Relaxed structures from a DFT study of CF adsorbed on W(110)

They can include metastable forms and reference structures, such as a clean host or a free molecule. Learned potentials proposed many of the starting structures, and made any amorphous part.

A slab (CFW64), relaxed in rev-vdW-DF2 with the first 32 atoms held:
66
Lattice="10.9878 0 0 -3.6626 10.3594 0 0 0 25" pbc="T T F"
W 0 0 6
W 2.747 0 6
W 5.494 0 6
W 8.241 0 6
W -0.916 2.59 6
W 1.831 2.59 6
W 4.578 2.59 6
W 7.325 2.59 6
W -1.831 5.18 6
W 0.916 5.18 6
W 3.663 5.18 6
W 6.41 5.18 6
W -2.747 7.769 6
W 0 7.769 6
W 2.747 7.769 6
W 5.494 7.769 6
W 0.916 1.295 8.243
W 3.663 1.295 8.243
W 6.41 1.295 8.243
W 9.156 1.295 8.243
W 0 3.885 8.243
W 2.747 3.885 8.243
W 5.494 3.885 8.243
W 8.241 3.885 8.243
W -0.916 6.475 8.243
W 1.831 6.475 8.243
W 4.578 6.475 8.243
W 7.325 6.475 8.243
W -1.831 9.064 8.243
W 0.916 9.064 8.243
W 3.663 9.064 8.243
W 6.41 9.064 8.243
W 0 0 10.492
W 2.742 0.012 10.489
W 5.494 0 10.489
W 1.813 2.602 10.498
W 4.565 2.591 10.489
W 7.305 2.561 10.452
W 10.059 2.593 10.501
W -1.831 5.18 10.483
W 0.908 5.191 10.501
W 3.663 5.18 10.492
W 6.417 5.169 10.501
W -2.734 7.766 10.501
W 0.021 7.799 10.452
W 2.76 7.769 10.489
W 5.512 7.757 10.498
W 4.584 10.347 10.489
W 6.412 1.298 12.636
W 0.913 9.061 12.636
W 0.899 1.323 12.656
W 3.654 1.301 12.655
W 9.163 1.278 12.659
W 8.191 3.814 12.674
W -0.05 3.92 12.719
W 2.715 3.891 12.656
W 5.476 3.885 12.659
W 7.375 6.439 12.718
W -0.866 6.545 12.674
W 1.85 6.474 12.659
W 4.61 6.469 12.656
W 6.426 9.037 12.656
W -1.838 9.081 12.659
W 3.671 9.059 12.655
C 9.154 5.181 13.935
F 9.153 5.182 15.307

A slab (CFW64), relaxed in rev-vdW-DF2 with the first 32 atoms held:
66
Lattice="10.9878 0 0 -3.6626 10.3594 0 0 0 25" pbc="T T F"
W 0 0 6
W 2.747 0 6
W 5.494 0 6
W 8.241 0 6
W -0.916 2.59 6
W 1.831 2.59 6
W 4.578 2.59 6
W 7.325 2.59 6
W -1.831 5.18 6
W 0.916 5.18 6
W 3.663 5.18 6
W 6.41 5.18 6
W -2.747 7.769 6
W 0 7.769 6
W 2.747 7.769 6
W 5.494 7.769 6
W 0.916 1.295 8.243
W 3.663 1.295 8.243
W 6.41 1.295 8.243
W 9.156 1.295 8.243
W 0 3.885 8.243
W 2.747 3.885 8.243
W 5.494 3.885 8.243
W 8.241 3.885 8.243
W -0.916 6.475 8.243
W 1.831 6.475 8.243
W 4.578 6.475 8.243
W 7.325 6.475 8.243
W -1.831 9.064 8.243
W 0.916 9.064 8.243
W 3.663 9.064 8.243
W 6.41 9.064 8.243
W 5.515 0.029 10.452
W -0.91 2.578 10.489
W 1.831 2.59 10.492
W 4.573 2.602 10.489
W 7.325 2.59 10.489
W 0.903 5.183 10.501
W 3.645 5.192 10.498
W 6.397 5.181 10.489
W 9.136 5.15 10.452
W -2.74 7.759 10.501
W 0 7.77 10.483
W 2.739 7.781 10.501
W 5.494 7.769 10.492
W -3.645 10.347 10.498
W -0.903 10.356 10.501
W 4.591 10.358 10.489
W 6.407 1.292 12.636
W 8.243 3.888 12.636
W 0.932 1.267 12.656
W 3.656 1.312 12.659
W 9.165 1.289 12.655
W 0.006 3.868 12.659
W 2.731 3.912 12.656
W 5.486 3.891 12.655
W -0.965 6.404 12.674
W 1.781 6.51 12.718
W 4.547 6.48 12.656
W 7.307 6.475 12.659
W -1.782 9.029 12.718
W 0.965 9.135 12.674
W 3.68 9.064 12.659
W 6.441 9.058 12.656
C 0.001 7.769 13.935
F -0.001 7.769 15.308
